Relaxed structures from a DFT study of acetylacetone (enol) adsorbed on hydroxylated monoclinic HfO2(-111), with 2.3 terminal OH and 2.3 bridging OH per nm²

They can include metastable forms and reference structures, such as a clean host or a free molecule. Learned potentials proposed many of the starting structures, and made any amorphous part.

A slab (C5H20Hf36O80), relaxed in r2SCAN+rVV10 with the first 45 atoms held:
141
Lattice="11.8704 0 0 -4.9449 11.0328 0 0 0 32" pbc="T T F"
H 5.751 0.775 5.004
H 0.148 4.439 5
H 6.411 8.122 5.001
O 6.536 0.742 5.556
O 0.933 4.409 5.553
O 7.196 8.091 5.554
H 7.313 2.317 5.789
H 1.708 5.995 5.787
H -3.897 9.674 5.787
O 7.827 3.063 6.194
O 2.221 6.74 6.193
O -3.384 10.418 6.194
O 10.59 0.437 6.717
O 4.985 4.115 6.717
O -0.62 7.793 6.717
O 4.18 0.523 6.891
O -1.425 4.201 6.891
O 4.84 7.878 6.891
O 1.743 1.992 7.309
Hf 9.5 2.307 7.263
O 8.008 5.67 7.308
Hf 3.895 5.984 7.263
O 2.403 9.348 7.307
Hf -1.71 9.662 7.263
Hf 6.26 0.164 7.485
O 8.253 0.694 7.528
Hf 3.756 2.563 7.468
Hf 0.655 3.841 7.484
O 2.648 4.372 7.528
Hf -1.849 6.241 7.467
Hf 6.92 7.519 7.484
O -2.957 8.05 7.527
Hf 4.416 9.918 7.467
Hf 0.508 0.409 7.787
Hf 6.774 4.087 7.787
Hf 1.168 7.764 7.787
O 5.817 2.115 8.188
O 0.213 5.793 8.187
O 6.478 9.47 8.187
O -0.555 2.245 8.378
O 5.71 5.923 8.378
O 0.104 9.6 8.378
O 8.502 3.201 8.729
O 2.897 6.879 8.728
O -2.708 10.556 8.728
O 3.699 2.775 9.441
O -1.903 6.44 9.431
O 4.358 10.119 9.43
O 6.611 0.149 9.784
O 1.02 3.827 9.804
O 7.269 7.504 9.787
O 0.205 0.3 9.935
O 6.467 3.982 9.949
O 0.87 7.651 9.941
Hf 5.484 1.982 10.306
Hf -0.11 5.652 10.292
Hf 6.153 9.332 10.289
Hf -0.265 2.279 10.542
Hf 0.392 9.631 10.539
O 4.222 0.405 10.605
O -1.378 4.092 10.612
Hf 5.994 5.963 10.591
O 4.88 7.772 10.608
O 9.625 1.685 10.666
Hf 8.508 3.499 10.746
O 4.024 5.355 10.717
O -1.586 9.032 10.668
Hf -2.699 10.844 10.747
Hf 2.919 7.176 10.754
Hf 8.361 0.126 10.967
Hf 2.777 3.774 11.021
Hf -2.853 7.475 10.974
O 8.04 5.477 11.349
O 2.434 9.153 11.348
O 1.768 1.783 11.36
O 7.235 1.956 11.501
O 1.642 5.632 11.52
O -3.984 9.304 11.504
O -1.057 6.683 11.834
O 5.216 10.368 11.836
O 4.536 2.946 11.882
O -0.289 2.522 12.575
O 6.001 6.276 12.611
O 0.38 9.886 12.571
O 8.817 3.517 12.905
O -2.408 10.843 12.901
O 3.211 7.246 12.966
O 8.03 0.007 13.056
O 2.421 3.625 13.126
O -3.162 7.356 13.075
Hf 1.47 1.672 13.502
Hf 7.712 5.362 13.489
Hf 2.139 9.056 13.496
O -0.019 5.074 13.701
Hf 1.931 5.64 13.742
O 5.612 1.347 13.781
Hf 7.602 1.934 13.785
Hf -1.132 6.889 13.794
O 6.264 8.795 13.784
Hf -3.613 9.29 13.799
Hf 5.159 10.619 13.791
Hf 4.503 3.076 13.901
O 0.25 0.107 14.014
Hf -1.264 3.476 14.025
O 6.513 3.75 13.967
O 0.879 7.467 13.966
Hf -0.611 10.77 14.048
O 4.087 5.243 14.172
Hf 5.018 7.27 14.166
O 9.665 1.588 14.418
O -1.549 8.914 14.436
O 3.242 1.542 14.58
O -2.336 5.337 14.556
O 3.925 9.126 14.555
O 0.422 2.729 15.096
H 4.182 5.087 15.142
O 6.806 6.41 15.056
O 1.085 10.047 15.11
H 0.952 3.466 15.486
H 7.323 7.134 15.49
H 1.604 10.798 15.495
O 7.353 1.326 15.732
O 1.76 5.087 15.677
O -3.872 8.728 15.757
O 4.538 3.758 16.091
H 8.191 1.254 16.198
O 4.428 6.761 16.183
H -3.046 8.692 16.247
H 2.444 5.152 16.347
C 5.016 3.959 17.252
C 4.99 6.507 17.31
H 6.136 2.18 17.41
H 6.25 8.19 17.491
C 5.195 5.23 17.843
C 5.414 2.738 18.016
H 4.535 2.096 18.125
C 5.457 7.706 18.073
H 4.638 8.425 18.148
H 5.624 5.213 18.835
H 5.827 2.961 18.997
H 5.834 7.464 19.064

A slab (C5H20Hf36O80), relaxed in r2SCAN+rVV10 with the first 45 atoms held:
141
Lattice="11.8704 0 0 -4.9449 11.0328 0 0 0 32" pbc="T T F"
H 5.751 0.775 5.004
H 0.148 4.439 5
H 6.411 8.122 5.001
O 6.536 0.742 5.556
O 0.933 4.409 5.553
O 7.196 8.091 5.554
H 7.313 2.317 5.789
H 1.708 5.995 5.787
H -3.897 9.674 5.787
O 7.827 3.063 6.194
O 2.221 6.74 6.193
O -3.384 10.418 6.194
O 10.59 0.437 6.717
O 4.985 4.115 6.717
O -0.62 7.793 6.717
O 4.18 0.523 6.891
O -1.425 4.201 6.891
O 4.84 7.878 6.891
O 1.743 1.992 7.309
Hf 9.5 2.307 7.263
O 8.008 5.67 7.308
Hf 3.895 5.984 7.263
O 2.403 9.348 7.307
Hf -1.71 9.662 7.263
Hf 6.26 0.164 7.485
O 8.253 0.694 7.528
Hf 3.756 2.563 7.468
Hf 0.655 3.841 7.484
O 2.648 4.372 7.528
Hf -1.849 6.241 7.467
Hf 6.92 7.519 7.484
O -2.957 8.05 7.527
Hf 4.416 9.918 7.467
Hf 0.508 0.409 7.787
Hf 6.774 4.087 7.787
Hf 1.168 7.764 7.787
O 5.817 2.115 8.188
O 0.213 5.793 8.187
O 6.478 9.47 8.187
O -0.555 2.245 8.378
O 5.71 5.923 8.378
O 0.104 9.6 8.378
O 8.502 3.201 8.729
O 2.897 6.879 8.728
O -2.708 10.556 8.728
O 3.697 2.751 9.434
O -1.902 6.447 9.431
O 4.346 10.109 9.434
O 6.608 0.143 9.793
O 1.016 3.814 9.78
O 7.265 7.505 9.806
O 0.206 0.298 9.937
O 6.475 3.986 9.946
O 0.865 7.653 9.935
Hf 5.5 1.979 10.293
Hf -0.103 5.644 10.278
Hf 6.129 9.339 10.316
Hf -0.268 2.269 10.54
Hf 0.391 9.627 10.545
O -1.375 4.088 10.593
Hf 5.993 5.964 10.6
O 4.878 7.762 10.636
O 4.232 0.412 10.655
O 9.628 1.684 10.668
Hf 8.517 3.501 10.737
O 4.016 5.358 10.673
O -1.588 9.03 10.651
Hf -2.694 10.838 10.747
Hf 2.91 7.168 10.762
Hf 8.375 0.118 10.994
Hf 2.76 3.796 10.972
Hf -2.849 7.475 10.977
O 8.064 5.487 11.345
O 1.785 1.774 11.36
O 2.399 9.144 11.374
O 7.243 1.962 11.493
O 1.632 5.626 11.497
O -3.977 9.315 11.498
O 4.557 3.023 11.831
O -1.039 6.662 11.826
O 5.183 10.355 11.855
O -0.266 2.561 12.56
O 5.995 6.172 12.635
O 0.284 9.802 12.604
O 8.82 3.518 12.897
O 3.191 7.178 12.96
O -2.384 10.815 12.96
O 7.998 0.005 13.074
O 2.423 3.653 13.062
O -3.097 7.384 13.097
Hf 1.477 1.68 13.483
Hf 7.74 5.341 13.471
Hf 2.093 9.012 13.497
O 5.6 1.394 13.674
O 0.008 5.037 13.708
O 6.213 8.72 13.676
O 0.198 0.136 13.818
Hf 7.606 1.935 13.781
Hf 4.497 3.242 13.789
Hf 2.013 5.587 13.8
Hf -1.07 6.782 13.775
Hf -3.748 9.305 13.762
Hf 5.112 10.589 13.882
Hf -1.259 3.44 14.032
O 6.524 3.749 13.996
O 0.881 7.419 14.037
Hf -0.56 10.916 14.019
Hf 4.98 7.163 14.224
O 9.646 1.596 14.414
O 4.055 5.194 14.399
O 3.837 9.063 14.487
O 3.278 1.685 14.558
O -2.312 5.301 14.565
O -1.576 8.885 14.663
O 6.836 6.346 15.027
O 0.434 2.688 15.089
O 1.035 10.09 15.101
H 0.949 3.438 15.49
H 1.579 10.828 15.495
H -1.808 8.855 15.603
O 7.281 1.318 15.704
O 1.689 5.003 15.726
H 7.2 6.737 15.833
O -3.924 9.312 15.759
H 5.092 9.259 16.134
O 5.701 10.034 16.058
H 8.063 1.256 16.259
H 2.468 5.01 16.29
O 4.867 7.551 16.272
C 6.96 9.6 16.705
H 0.619 0.615 16.876
C 5.704 7.455 17.309
C 6.67 8.373 17.542
C -4.459 10.787 17.534
H 5.576 5.353 17.586
H -3.511 10.554 18.022
C 5.475 6.264 18.183
H 6.667 11.028 18.293
H 7.301 8.247 18.413
H 4.453 6.286 18.57
H 6.172 6.225 19.019

A slab (C5H20Hf36O80), relaxed in r2SCAN+rVV10 with the first 45 atoms held:
141
Lattice="11.8704 0 0 -4.9449 11.0328 0 0 0 32" pbc="T T F"
H 5.751 0.775 5.004
H 0.148 4.439 5
H 6.411 8.122 5.001
O 6.536 0.742 5.556
O 0.933 4.409 5.553
O 7.196 8.091 5.554
H 7.313 2.317 5.789
H 1.708 5.995 5.787
H -3.897 9.674 5.787
O 7.827 3.063 6.194
O 2.221 6.74 6.193
O -3.384 10.418 6.194
O 10.59 0.437 6.717
O 4.985 4.115 6.717
O -0.62 7.793 6.717
O 4.18 0.523 6.891
O -1.425 4.201 6.891
O 4.84 7.878 6.891
O 1.743 1.992 7.309
Hf 9.5 2.307 7.263
O 8.008 5.67 7.308
Hf 3.895 5.984 7.263
O 2.403 9.348 7.307
Hf -1.71 9.662 7.263
Hf 6.26 0.164 7.485
O 8.253 0.694 7.528
Hf 3.756 2.563 7.468
Hf 0.655 3.841 7.484
O 2.648 4.372 7.528
Hf -1.849 6.241 7.467
Hf 6.92 7.519 7.484
O -2.957 8.05 7.527
Hf 4.416 9.918 7.467
Hf 0.508 0.409 7.787
Hf 6.774 4.087 7.787
Hf 1.168 7.764 7.787
O 5.817 2.115 8.188
O 0.213 5.793 8.187
O 6.478 9.47 8.187
O -0.555 2.245 8.378
O 5.71 5.923 8.378
O 0.104 9.6 8.378
O 8.502 3.201 8.729
O 2.897 6.879 8.728
O -2.708 10.556 8.728
O 3.7 2.771 9.442
O -1.903 6.446 9.433
O 4.357 10.121 9.432
O 6.608 0.154 9.794
O 1.017 3.827 9.795
O 7.274 7.5 9.781
O 0.203 0.298 9.938
O 6.472 3.977 9.941
O 0.865 7.655 9.941
Hf 5.476 1.988 10.319
Hf -0.107 5.653 10.295
Hf 6.152 9.33 10.291
Hf -0.267 2.281 10.534
Hf 5.998 5.954 10.544
O 4.221 0.41 10.621
O -1.383 4.093 10.601
O 4.885 7.769 10.614
Hf 0.39 9.637 10.56
O 9.623 1.683 10.673
Hf 8.512 3.496 10.747
O 4.023 5.361 10.682
Hf 2.904 7.173 10.748
O -1.584 9.03 10.675
Hf -2.697 10.841 10.754
Hf 8.358 0.12 10.978
Hf 2.776 3.793 11.013
Hf -2.848 7.47 10.98
O 2.427 9.154 11.347
O 1.766 1.787 11.355
O 8.039 5.474 11.351
O 7.234 1.952 11.516
O 1.634 5.632 11.512
O -3.979 9.296 11.498
O -1.054 6.676 11.849
O 5.208 10.359 11.84
O 4.555 2.996 11.891
O -0.292 2.557 12.56
O 5.996 6.223 12.574
O 0.375 9.891 12.601
O 8.808 3.532 12.914
O 3.198 7.214 12.912
O -2.405 10.837 12.917
O 2.421 3.674 13.101
O -3.175 7.337 13.083
O 3.085 11.014 13.078
Hf 1.441 1.67 13.477
Hf 7.74 5.362 13.499
Hf 2.133 9.035 13.497
O 6.261 8.75 13.739
O 5.594 1.387 13.828
Hf 7.583 1.932 13.78
O -0.01 5.074 13.765
Hf 1.986 5.612 13.803
Hf -1.109 6.887 13.811
Hf -3.619 9.276 13.797
Hf 5.153 10.565 13.799
Hf 4.485 3.229 13.915
O 0.235 0.089 13.994
Hf -1.262 3.471 14.033
O 6.523 3.782 13.998
Hf 5.003 7.154 14.024
O 0.904 7.45 14.012
Hf -0.612 10.808 14.096
O 9.67 1.569 14.392
O 4.057 5.288 14.404
O -1.542 8.901 14.437
O 3.199 1.641 14.477
O -2.349 5.341 14.584
O 3.93 9.021 14.572
O 0.41 2.706 15.092
O 6.685 6.396 15.106
O 1.142 10.039 15.103
H 0.937 3.458 15.475
H 7.203 7.152 15.491
H 1.66 10.796 15.471
O 7.397 1.359 15.742
O 1.731 4.987 15.735
O 7.968 8.701 15.739
H 8.264 1.28 16.151
H 3.867 1.383 16.187
O 4.673 2.916 16.21
H 2.559 4.897 16.217
H -3.081 8.658 16.236
O 3.996 0.447 16.522
H 6.528 4.559 16.666
C 5.46 2.792 17.183
C 6.385 3.907 17.527
H 0.423 9.481 17.481
C 4.808 0.464 17.589
H 7.337 3.528 17.898
C 5.448 1.602 17.98
C 0.011 10.171 18.224
H 5.928 4.497 18.33
H -0.969 9.787 18.517
H 6.106 1.546 18.835
H 0.666 10.212 19.091

A slab (C5H20Hf36O80), relaxed in r2SCAN+rVV10 with the first 45 atoms held:
141
Lattice="11.8704 0 0 -4.9449 11.0328 0 0 0 32" pbc="T T F"
H 5.751 0.775 5.004
H 0.148 4.439 5
H 6.411 8.122 5.001
O 6.536 0.742 5.556
O 0.933 4.409 5.553
O 7.196 8.091 5.554
H 7.313 2.317 5.789
H 1.708 5.995 5.787
H -3.897 9.674 5.787
O 7.827 3.063 6.194
O 2.221 6.74 6.193
O -3.384 10.418 6.194
O 10.59 0.437 6.717
O 4.985 4.115 6.717
O -0.62 7.793 6.717
O 4.18 0.523 6.891
O -1.425 4.201 6.891
O 4.84 7.878 6.891
O 1.743 1.992 7.309
Hf 9.5 2.307 7.263
O 8.008 5.67 7.308
Hf 3.895 5.984 7.263
O 2.403 9.348 7.307
Hf -1.71 9.662 7.263
Hf 6.26 0.164 7.485
O 8.253 0.694 7.528
Hf 3.756 2.563 7.468
Hf 0.655 3.841 7.484
O 2.648 4.372 7.528
Hf -1.849 6.241 7.467
Hf 6.92 7.519 7.484
O -2.957 8.05 7.527
Hf 4.416 9.918 7.467
Hf 0.508 0.409 7.787
Hf 6.774 4.087 7.787
Hf 1.168 7.764 7.787
O 5.817 2.115 8.188
O 0.213 5.793 8.187
O 6.478 9.47 8.187
O -0.555 2.245 8.378
O 5.71 5.923 8.378
O 0.104 9.6 8.378
O 8.502 3.201 8.729
O 2.897 6.879 8.728
O -2.708 10.556 8.728
O 3.699 2.764 9.434
O -1.906 6.439 9.437
O 4.358 10.122 9.433
O 6.614 0.146 9.785
O 1.004 3.829 9.795
O 7.276 7.502 9.788
O 0.204 0.303 9.942
O 6.469 3.975 9.938
O 0.866 7.653 9.938
Hf 5.493 1.976 10.293
Hf -0.118 5.656 10.301
Hf 6.154 9.333 10.292
Hf 5.996 5.954 10.536
Hf 0.392 9.63 10.545
O 4.228 0.412 10.62
Hf -0.272 2.282 10.583
O -1.381 4.089 10.626
O 4.882 7.769 10.607
O 9.626 1.677 10.682
O 4.016 5.358 10.673
Hf 2.906 7.172 10.748
O -1.584 9.037 10.672
Hf -2.701 10.852 10.746
Hf 8.518 3.488 10.758
Hf 8.361 0.114 10.982
Hf 2.754 3.795 10.982
Hf -2.843 7.477 10.987
O 1.772 1.797 11.347
O 8.032 5.464 11.354
O 2.43 9.146 11.353
O 7.238 1.948 11.504
O 1.626 5.629 11.516
O -3.975 9.314 11.498
O 4.552 3.004 11.841
O 5.208 10.354 11.843
O -1.042 6.687 11.86
O -0.285 2.531 12.622
O 5.973 6.221 12.564
O 0.381 9.877 12.579
O 8.817 3.505 12.947
O 3.195 7.202 12.919
O -2.403 10.874 12.913
O 2.431 3.658 13.08
O -3.185 7.361 13.065
O 3.077 11 13.079
Hf 1.469 1.674 13.494
Hf 7.712 5.352 13.482
Hf 2.134 9.034 13.507
O 5.605 1.384 13.735
Hf 7.599 1.917 13.796
Hf 4.498 3.202 13.8
O -0.018 5.067 13.827
Hf 1.98 5.601 13.791
Hf -1.11 6.913 13.832
O 6.257 8.739 13.751
Hf -3.621 9.282 13.799
Hf 5.155 10.558 13.805
O 0.245 0.083 14.014
O 6.504 3.764 13.993
Hf 5.003 7.143 14.033
O 0.915 7.451 14.025
Hf -0.6 10.825 14.03
Hf -1.281 3.464 14.162
O 9.666 1.516 14.403
O 4.063 5.241 14.401
O -1.547 8.939 14.418
O -2.395 5.39 14.489
O 3.278 1.655 14.567
O 3.919 9.011 14.584
O 0.527 2.676 15.093
O 6.675 6.384 15.095
O 1.079 10.066 15.111
H 1.036 3.429 15.48
H 7.2 7.136 15.479
H 1.598 10.82 15.496
O 7.316 1.353 15.739
O -3.883 8.664 15.734
O 1.783 5.049 15.758
H 8.142 1.321 16.229
H 2.647 4.973 16.174
H -1.617 5.533 16.16
H -3.054 8.581 16.213
O -1.624 3.79 16.357
O -1.065 6.321 16.44
H 1.07 7.553 17.042
H -0.384 1.641 17.276
C -0.961 3.648 17.433
C -0.28 6.001 17.452
C 0.565 7.123 17.91
C -0.868 2.282 18.018
C -0.3 4.745 18.023
H 9.994 1.892 18.174
H -0.066 7.91 18.333
H 1.293 6.801 18.65
H 0.32 4.576 18.892
H -0.315 2.259 18.954

A slab (C5H20Hf36O80), relaxed in r2SCAN+rVV10 with the first 45 atoms held:
141
Lattice="11.8704 0 0 -4.9449 11.0328 0 0 0 32" pbc="T T F"
H 5.751 0.775 5.004
H 0.148 4.439 5
H 6.411 8.122 5.001
O 6.536 0.742 5.556
O 0.933 4.409 5.553
O 7.196 8.091 5.554
H 7.313 2.317 5.789
H 1.708 5.995 5.787
H -3.897 9.674 5.787
O 7.827 3.063 6.194
O 2.221 6.74 6.193
O -3.384 10.418 6.194
O 10.59 0.437 6.717
O 4.985 4.115 6.717
O -0.62 7.793 6.717
O 4.18 0.523 6.891
O -1.425 4.201 6.891
O 4.84 7.878 6.891
O 1.743 1.992 7.309
Hf 9.5 2.307 7.263
O 8.008 5.67 7.308
Hf 3.895 5.984 7.263
O 2.403 9.348 7.307
Hf -1.71 9.662 7.263
Hf 6.26 0.164 7.485
O 8.253 0.694 7.528
Hf 3.756 2.563 7.468
Hf 0.655 3.841 7.484
O 2.648 4.372 7.528
Hf -1.849 6.241 7.467
Hf 6.92 7.519 7.484
O -2.957 8.05 7.527
Hf 4.416 9.918 7.467
Hf 0.508 0.409 7.787
Hf 6.774 4.087 7.787
Hf 1.168 7.764 7.787
O 5.817 2.115 8.188
O 0.213 5.793 8.187
O 6.478 9.47 8.187
O -0.555 2.245 8.378
O 5.71 5.923 8.378
O 0.104 9.6 8.378
O 8.502 3.201 8.729
O 2.897 6.879 8.728
O -2.708 10.556 8.728
O 3.702 2.763 9.432
O -1.907 6.442 9.442
O 4.359 10.118 9.431
O 6.613 0.15 9.78
O 1.001 3.84 9.808
O 7.282 7.5 9.797
O 0.202 0.301 9.945
O 6.469 3.975 9.938
O 0.866 7.651 9.94
Hf 5.497 1.973 10.292
Hf -0.138 5.668 10.319
Hf 6.163 9.334 10.293
Hf 5.999 5.954 10.539
Hf 0.389 9.631 10.542
O 4.225 0.414 10.609
Hf -0.275 2.287 10.595
O -1.388 4.088 10.623
O 4.888 7.769 10.598
O 9.624 1.679 10.684
O 4.011 5.358 10.664
Hf 2.917 7.188 10.732
O -1.582 9.033 10.677
Hf -2.701 10.848 10.744
Hf 8.516 3.49 10.762
Hf 8.362 0.115 10.974
Hf 2.761 3.784 10.965
Hf -2.829 7.466 11.016
O 1.775 1.796 11.334
O 2.426 9.154 11.34
O 8.024 5.465 11.362
O 7.233 1.948 11.506
O 1.637 5.638 11.529
O -3.971 9.308 11.506
O 4.554 3.002 11.845
O 5.201 10.351 11.837
O -1.054 6.66 11.892
O -0.277 2.542 12.631
O 5.94 6.186 12.575
O 0.379 9.902 12.57
O 8.802 3.502 12.949
O 3.223 7.215 12.883
O -2.405 10.882 12.905
O 2.432 3.657 13.069
O -3.194 7.354 13.094
O 3.071 11.004 13.068
Hf 1.461 1.666 13.476
Hf 7.711 5.346 13.488
Hf 2.13 9.048 13.492
O 5.592 1.397 13.744
Hf 1.984 5.625 13.663
O 6.242 8.728 13.73
Hf 7.597 1.918 13.787
Hf 4.488 3.201 13.806
O 0.023 5.056 13.841
Hf -3.63 9.281 13.795
Hf 5.146 10.565 13.799
Hf -1.118 6.904 13.933
O 0.933 7.452 13.925
O 0.235 0.07 13.97
O 6.487 3.766 14.029
Hf 4.998 7.152 14.035
Hf -0.608 10.83 14.025
Hf -1.285 3.499 14.209
O 9.649 1.516 14.387
O -1.57 8.962 14.429
O 3.951 5.261 14.454
O -2.403 5.362 14.478
O 3.263 1.664 14.571
O 3.91 9.011 14.581
O 0.496 2.603 15.079
O 6.653 6.376 15.105
O 1.069 10.063 15.097
H 7.174 7.128 15.494
H 1.589 10.816 15.485
O 7.319 1.325 15.733
O 7.92 8.691 15.731
H 0.924 3.1 15.78
O 1.653 5.337 15.889
H 0.787 5.78 16.127
O -0.589 6.623 16.118
H 8.163 1.222 16.184
O -1.491 3.797 16.332
H -3.163 8.668 16.279
H 2.358 5.642 16.469
H -1.261 8.828 17.077
H 7.879 3.234 17.249
C -1.335 6.704 17.161
C 9.697 4.323 17.259
C -2.076 5.659 17.703
C -1.349 8.047 17.835
C 8.705 3.429 17.942
H 9.171 2.466 18.157
H -0.453 8.127 18.459
H -2.221 8.2 18.469
H 9.189 5.909 18.564
H 8.302 3.862 18.855

A slab (C5H20Hf36O80), relaxed in r2SCAN+rVV10 with the first 45 atoms held:
141
Lattice="11.8704 0 0 -4.9449 11.0328 0 0 0 32" pbc="T T F"
H 5.751 0.775 5.004
H 0.148 4.439 5
H 6.411 8.122 5.001
O 6.536 0.742 5.556
O 0.933 4.409 5.553
O 7.196 8.091 5.554
H 7.313 2.317 5.789
H 1.708 5.995 5.787
H -3.897 9.674 5.787
O 7.827 3.063 6.194
O 2.221 6.74 6.193
O -3.384 10.418 6.194
O 10.59 0.437 6.717
O 4.985 4.115 6.717
O -0.62 7.793 6.717
O 4.18 0.523 6.891
O -1.425 4.201 6.891
O 4.84 7.878 6.891
O 1.743 1.992 7.309
Hf 9.5 2.307 7.263
O 8.008 5.67 7.308
Hf 3.895 5.984 7.263
O 2.403 9.348 7.307
Hf -1.71 9.662 7.263
Hf 6.26 0.164 7.485
O 8.253 0.694 7.528
Hf 3.756 2.563 7.468
Hf 0.655 3.841 7.484
O 2.648 4.372 7.528
Hf -1.849 6.241 7.467
Hf 6.92 7.519 7.484
O -2.957 8.05 7.527
Hf 4.416 9.918 7.467
Hf 0.508 0.409 7.787
Hf 6.774 4.087 7.787
Hf 1.168 7.764 7.787
O 5.817 2.115 8.188
O 0.213 5.793 8.187
O 6.478 9.47 8.187
O -0.555 2.245 8.378
O 5.71 5.923 8.378
O 0.104 9.6 8.378
O 8.502 3.201 8.729
O 2.897 6.879 8.728
O -2.708 10.556 8.728
O 3.699 2.764 9.434
O -1.906 6.439 9.437
O 4.358 10.122 9.433
O 6.614 0.146 9.785
O 1.004 3.829 9.795
O 7.276 7.502 9.788
O 0.204 0.303 9.942
O 6.47 3.975 9.938
O 0.866 7.653 9.938
Hf 5.494 1.976 10.293
Hf -0.118 5.656 10.301
Hf 6.154 9.333 10.292
Hf 5.996 5.954 10.536
Hf 0.392 9.63 10.545
O 4.228 0.412 10.62
Hf -0.271 2.282 10.583
O -1.381 4.089 10.626
O 4.882 7.769 10.607
O 9.626 1.677 10.682
O 4.016 5.359 10.673
Hf 2.906 7.172 10.748
O -1.584 9.037 10.671
Hf -2.701 10.853 10.746
Hf 8.518 3.488 10.758
Hf 8.361 0.114 10.982
Hf 2.754 3.795 10.981
Hf -2.843 7.478 10.987
O 1.773 1.798 11.347
O 8.033 5.464 11.353
O 2.431 9.146 11.352
O 7.239 1.948 11.504
O 1.626 5.629 11.515
O -3.975 9.314 11.498
O 4.552 3.004 11.84
O 5.209 10.354 11.843
O -1.042 6.687 11.86
O -0.285 2.531 12.621
O 5.974 6.222 12.563
O 0.382 9.878 12.578
O 8.818 3.504 12.947
O 3.195 7.202 12.919
O -2.403 10.874 12.913
O 2.431 3.659 13.079
O -3.184 7.362 13.065
O 3.078 11.001 13.08
Hf 1.469 1.674 13.494
Hf 7.713 5.352 13.482
Hf 2.134 9.034 13.507
O 5.606 1.385 13.735
Hf 7.599 1.917 13.796
Hf 4.498 3.202 13.8
O -0.018 5.068 13.826
Hf 1.98 5.601 13.79
Hf -1.11 6.913 13.832
O 6.258 8.74 13.752
Hf -3.62 9.282 13.799
Hf 5.155 10.559 13.805
O 0.246 0.084 14.014
O 6.504 3.764 13.993
Hf 5.003 7.143 14.032
O 0.915 7.452 14.024
Hf -0.599 10.825 14.029
Hf -1.28 3.465 14.162
O 9.667 1.517 14.405
O 4.063 5.242 14.4
O -1.546 8.94 14.417
O -2.395 5.39 14.487
O 3.278 1.655 14.567
O 3.92 9.012 14.584
O 0.53 2.678 15.092
O 6.675 6.384 15.094
O 1.079 10.066 15.111
H 1.039 3.431 15.477
H 7.201 7.137 15.478
H 1.598 10.821 15.495
O 7.316 1.353 15.739
O -3.882 8.664 15.734
O 1.784 5.049 15.756
H 8.143 1.318 16.227
H 2.648 4.974 16.172
H -1.608 5.527 16.17
H -3.052 8.58 16.212
O -1.613 3.799 16.36
O -1.063 6.323 16.442
H 1.047 7.589 17.039
H -0.346 1.656 17.261
C -0.942 3.655 17.431
C -0.272 6.01 17.452
C 0.566 7.136 17.91
C -0.837 2.286 18.008
C -0.284 4.753 18.023
H 10.03 1.885 18.163
H -0.068 7.907 18.358
H 1.313 6.814 18.63
H -0.28 2.262 18.942
H 0.34 4.585 18.888
